Relaxed structures from a DFT study of Ag on Si's site in SiC (P63mc)

They can include metastable forms and reference structures, such as a clean host or a free molecule. Learned potentials proposed many of the starting structures, and made any amorphous part.

A periodic cell (AgC48Si47, charge -1, net moment 2 μB), relaxed in DD-RSH-CAM:
96
Lattice="0 0 10.0772 9.2335 5.3309 0 0 10.6619 0" pbc="T T T"
Si 4.62 2.67 0.001
Si 0.001 5.323 0.001
Si 3.085 5.331 0.002
Si 6.16 5.333 -0.001
Si 4.61 8.003 0
Si 3.071 10.666 0.001
Si 6.147 10.661 -0.001
Si 7.698 13.317 -0.001
C 1.74 2.78 1.788
C 7.49 8.11 1.777
C 9.23 15.761 1.773
C 0 5.328 1.89
C 3.091 5.348 1.89
C 6.155 5.33 1.889
C 1.543 7.974 1.889
C 4.588 8.002 1.889
C 3.076 10.662 1.889
C 6.138 10.676 1.889
C 4.638 13.329 1.89
C 7.685 13.298 1.889
Si 4.617 4.442 2.519
Si 1.549 4.457 2.525
Si 3.075 7.11 2.519
Si 6.135 7.111 2.516
Si 1.54 9.759 2.515
Si 4.611 9.773 2.517
Si 7.683 9.783 2.518
Si 3.097 12.438 2.524
Si 6.157 12.435 2.519
Si 9.23 12.434 2.517
Si 7.691 15.085 2.513
Ag 9.22 7.095 2.555
C 3.077 1.78 4.417
C 1.542 4.442 4.418
C 4.617 4.443 4.412
C 0 7.107 4.412
C 3.078 7.11 4.411
C 6.159 7.112 4.413
C 1.534 9.776 4.413
C 4.615 9.774 4.412
C 7.693 9.771 4.414
C 6.156 12.439 4.411
C 7.699 15.106 4.412
C 0.005 1.786 4.689
Si 4.617 2.665 5.034
Si 0 5.326 5.033
Si 3.078 5.332 5.034
Si 6.162 5.335 5.03
Si 1.539 7.999 5.032
Si 4.62 7.997 5.033
Si 3.073 10.664 5.032
Si 6.158 10.661 5.033
Si 7.696 13.329 5.032
Si 0.002 0.017 5.073
Si 1.529 2.661 5.078
Si 7.709 7.992 5.074
C 0.001 5.329 6.923
C 3.084 5.337 6.921
C 6.157 5.331 6.921
C 1.541 7.989 6.919
C 4.61 7.998 6.92
C 3.076 10.662 6.923
C 6.15 10.667 6.92
C 4.624 13.329 6.921
C 7.693 13.319 6.919
C 1.569 2.682 6.967
C 7.668 8.012 6.963
C 0.001 10.631 6.962
Si 1.539 0.889 7.561
Si 0.001 3.553 7.561
Si 3.098 3.565 7.562
Si 1.542 6.215 7.554
Si 4.621 6.224 7.554
Si 7.696 6.22 7.559
Si 0.001 8.863 7.558
Si 3.073 8.886 7.554
Si 6.138 8.896 7.559
Si 7.693 11.545 7.553
Si 4.614 11.554 7.554
Si 6.161 14.216 7.554
C 0.002 3.555 9.45
C 3.107 3.57 9.435
C 7.692 6.216 9.446
C 0 8.85 9.427
C 6.127 8.901 9.43
C 1.542 11.549 9.449
C 1.544 6.212 9.452
C 4.621 6.226 9.451
C 3.07 8.886 9.451
C 7.693 11.541 9.45
C 4.613 11.556 9.451
C 6.164 14.215 9.451
Si 1.552 2.671 10.046
Si 7.677 8.003 10.044
Si 9.232 15.971 10.045
Si 1.534 7.989 10.076

A periodic cell (AgC48Si47, charge -3), relaxed in DD-RSH-CAM:
96
Lattice="0 0 10.0772 9.2335 5.3309 0 0 10.6619 0" pbc="T T T"
Si 1.56 2.677 0.024
Si 4.622 2.677 0.009
Si -0.001 5.314 0.009
Si 3.091 5.33 0.009
Si 6.17 5.339 0.009
Si 1.532 7.985 0.009
Si 4.612 8.008 0.009
Si 7.675 8.008 0.023
Si 0 10.639 0.023
Si 3.063 10.67 0.009
Si 6.142 10.66 0.009
Si 7.702 13.317 0.009
C 1.767 2.796 1.798
C 7.468 8.125 1.796
C -0.001 10.401 1.797
C 6.162 5.334 1.889
C 3.103 5.362 1.892
C 1.551 7.954 1.893
C 4.576 8.006 1.892
C 3.07 10.665 1.89
C 6.124 10.692 1.893
C 9.231 10.653 1.89
C 4.658 13.333 1.892
C 7.682 13.288 1.892
Ag 0 1.778 2.517
Si 3.074 1.805 2.501
Si 1.56 4.425 2.501
Si 4.624 4.447 2.506
Si 3.076 7.107 2.51
Si 6.159 7.135 2.5
Si 1.511 9.76 2.5
Si 4.602 9.779 2.508
Si 7.669 9.755 2.5
Si 6.154 12.437 2.51
Si 9.231 12.424 2.507
Si 7.72 15.094 2.5
C 3.079 1.782 4.412
C 1.543 4.44 4.412
C 4.62 4.444 4.41
C -0.001 7.101 4.411
C 3.077 7.108 4.41
C 6.154 7.114 4.411
C 1.533 9.768 4.411
C 4.61 9.776 4.411
C 7.687 9.77 4.411
C 6.155 12.438 4.41
C 7.699 15.099 4.411
C -0.001 1.776 4.689
Si 4.614 2.664 5.027
Si 3.076 5.329 5.027
Si 6.169 5.338 5.023
Si 1.538 7.998 5.026
Si 4.619 7.995 5.026
Si 9.232 10.646 5.024
Si 3.064 10.669 5.024
Si 6.157 10.66 5.026
Si 7.695 13.329 5.027
Si 0 0.023 5.06
Si 1.519 2.653 5.06
Si 7.715 7.984 5.06
C -0.001 5.326 6.921
C 3.086 5.337 6.916
C 6.159 5.332 6.92
C 1.54 7.985 6.916
C 4.606 8 6.916
C 3.074 10.664 6.921
C 6.146 10.668 6.916
C 4.627 13.331 6.916
C 7.694 13.316 6.917
C 1.567 2.682 6.963
C 7.666 8.013 6.963
C 0 10.628 6.962
Si 1.534 0.892 7.573
Si 0.001 3.547 7.572
Si 3.098 3.565 7.564
Si 1.542 6.211 7.555
Si 4.622 6.225 7.555
Si 7.701 6.222 7.572
Si 0.001 8.864 7.564
Si 3.07 8.886 7.555
Si 6.138 8.896 7.563
Si 7.692 11.542 7.555
Si 4.612 11.556 7.555
Si 6.165 14.217 7.555
C 3.113 3.574 9.425
C 1.544 6.208 9.449
C 4.626 6.23 9.45
C 0.002 8.846 9.425
C 3.067 8.887 9.449
C 6.123 8.905 9.424
C 7.691 11.539 9.449
C 4.61 11.56 9.45
C 6.17 14.218 9.45
C 1.538 0.89 9.456
C 0.001 3.552 9.456
C 7.698 6.221 9.455

A periodic cell (AgC48Si47, charge -2, net moment 1 μB), relaxed in DD-RSH-CAM:
96
Lattice="0 0 10.0772 9.2335 5.3309 0 0 10.6619 0" pbc="T T T"
Si 1.567 2.681 0.014
Si 4.622 2.675 0.006
Si 0.002 5.319 0.004
Si 3.089 5.33 0.006
Si 6.159 5.332 0.001
Si 1.534 7.989 0.002
Si 4.611 8.006 0.005
Si 3.067 10.669 0.005
Si 6.147 10.662 0.003
Si 7.7 13.317 0.005
C 1.764 2.797 1.799
C 7.473 8.089 1.784
C 9.201 15.755 1.785
C 0.004 5.321 1.889
C 6.148 5.325 1.886
C 3.096 5.371 1.891
C 1.54 7.979 1.89
C 4.583 8.008 1.891
C 3.07 10.669 1.889
C 6.14 10.669 1.891
C 4.659 13.322 1.891
C 7.686 13.291 1.891
Ag 0.007 1.78 2.519
Si 3.084 1.808 2.506
Si 1.569 4.433 2.507
Si 4.613 4.44 2.51
Si 3.075 7.117 2.516
Si 6.135 7.109 2.513
Si 1.521 9.772 2.512
Si 4.602 9.778 2.514
Si 7.687 9.762 2.514
Si 6.161 12.43 2.516
Si 9.23 12.426 2.514
Si 7.687 15.083 2.511
C 3.08 1.783 4.414
C 1.546 4.442 4.414
C 4.616 4.442 4.41
C 0 7.104 4.413
C 3.077 7.112 4.411
C 6.153 7.111 4.414
C 1.531 9.775 4.414
C 4.613 9.776 4.413
C 7.693 9.766 4.415
C 6.158 12.435 4.411
C 7.695 15.1 4.413
C 0.001 1.779 4.685
Si 0.005 5.319 5.027
Si 3.076 5.331 5.03
Si 6.161 5.333 5.026
Si 1.538 8 5.03
Si 4.618 7.997 5.031
Si 3.069 10.671 5.027
Si 6.158 10.659 5.031
Si 4.616 13.324 5.029
Si 7.696 13.327 5.03
Si 1.525 2.658 5.064
Si 9.229 5.352 5.066
Si 7.711 7.983 5.068
C 0.001 5.326 6.922
C 3.086 5.339 6.918
C 6.157 5.332 6.919
C 1.542 7.988 6.919
C 4.609 8 6.92
C 3.074 10.664 6.922
C 6.151 10.667 6.92
C 4.628 13.329 6.917
C 7.693 13.318 6.919
C 1.571 2.683 6.961
C 7.666 8.013 6.963
C 0 10.628 6.962
Si 1.535 0.895 7.567
Si 0.005 3.547 7.567
Si 3.1 3.566 7.562
Si 1.542 6.213 7.554
Si 4.622 6.224 7.555
Si 7.698 6.221 7.56
Si 0.001 8.863 7.561
Si 3.073 8.888 7.555
Si 6.139 8.896 7.563
Si 7.696 11.544 7.555
Si 4.613 11.555 7.554
Si 6.163 14.216 7.554
C 3.114 3.574 9.425
C 4.623 6.23 9.449
C 7.688 6.214 9.444
C 0.002 8.851 9.429
C 6.128 8.903 9.431
C 6.168 14.214 9.449
C 1.54 0.891 9.455
C 0.004 3.554 9.455
C 1.545 6.213 9.451
C 3.07 8.887 9.45
C 7.693 11.541 9.45
C 4.614 11.558 9.451
Si 7.679 7.998 10.06
Si 9.228 15.976 10.062

A periodic cell (AgC48Si47, charge +1), relaxed in DD-RSH-CAM:
96
Lattice="0 0 10.0772 9.2335 5.3309 0 0 10.6619 0" pbc="T T T"
Si 3.075 5.339 0
Si 4.621 13.32 0
C 7.467 8.047 1.768
C 9.164 15.773 1.768
C 1.744 2.785 1.88
C 0.004 5.324 1.885
C 6.126 5.312 1.872
C 3.082 5.361 1.885
C 1.518 8.003 1.874
C 4.577 8.003 1.873
C 6.148 10.643 1.874
C 3.074 10.669 1.885
C 4.643 13.315 1.884
C 7.679 13.287 1.874
Si 4.601 4.433 2.518
Si 1.558 4.491 2.55
Si 3.066 7.122 2.519
Si 6.093 7.077 2.508
Ag 9.228 7.106 2.493
Si 1.545 9.779 2.518
Si 4.609 9.766 2.513
Si 7.701 9.777 2.517
Si 3.13 12.431 2.55
Si 6.161 12.42 2.518
Si 9.223 12.436 2.514
Si 7.64 15.061 2.507
C 4.619 4.444 4.409
C 7.699 4.445 4.398
C 1.556 4.466 4.43
C 0.006 7.112 4.406
C 3.084 7.115 4.407
C 6.16 7.11 4.398
C 1.548 9.777 4.404
C 4.623 9.776 4.405
C 7.701 9.78 4.403
C 3.106 12.443 4.43
C 6.164 12.441 4.406
C 0.07 1.819 4.623
Si 0.007 5.341 5.04
Si 3.094 5.344 5.045
Si 6.158 5.331 5.025
Si 1.547 7.995 5.029
Si 4.62 8.002 5.029
Si 7.681 8.022 5.033
Si 0.015 10.638 5.032
Si 3.09 10.664 5.04
Si 6.158 10.669 5.029
Si 4.637 13.334 5.045
Si 7.701 13.326 5.029
Si 1.609 2.707 5.076
C 4.625 2.67 6.931
C 0.001 5.332 6.924
C 3.086 5.336 6.93
C 6.156 5.33 6.909
C 1.545 7.994 6.912
C 4.617 7.996 6.912
C 7.699 8 6.922
C 0.006 10.664 6.922
C 3.08 10.662 6.924
C 6.157 10.668 6.913
C 7.694 13.326 6.912
C 1.563 2.679 6.961
Si 7.689 6.215 7.531
Si 0.003 8.87 7.53
Si 3.08 8.885 7.549
Si 6.145 8.895 7.531
Si 7.696 11.551 7.549
Si 0.009 3.56 7.556
Si 3.098 3.565 7.571
Si 1.543 6.22 7.552
Si 4.622 6.223 7.551
Si 1.549 11.555 7.556
Si 4.619 11.553 7.553
Si 6.162 14.218 7.551
C 1.537 6.218 9.448
C 4.612 6.22 9.444
C 7.675 6.208 9.417
C 3.071 8.886 9.444
C 6.131 8.893 9.413
C 4.614 11.549 9.448
C 7.692 11.543 9.444
C 6.154 14.21 9.444
C 9.228 14.189 9.413
C 3.086 3.559 9.47
C 9.225 8.882 9.456
C 1.532 11.544 9.456
Si 7.664 7.985 10.004
Si 9.209 15.971 10.004
Si 1.53 2.66 10.063
Si 6.143 5.323 10.06
Si 1.534 7.996 10.059
Si 4.606 7.996 10.061
Si 3.076 10.66 10.071
Si 6.152 10.658 10.06
Si 9.231 10.661 10.071
Si 7.689 13.318 10.062
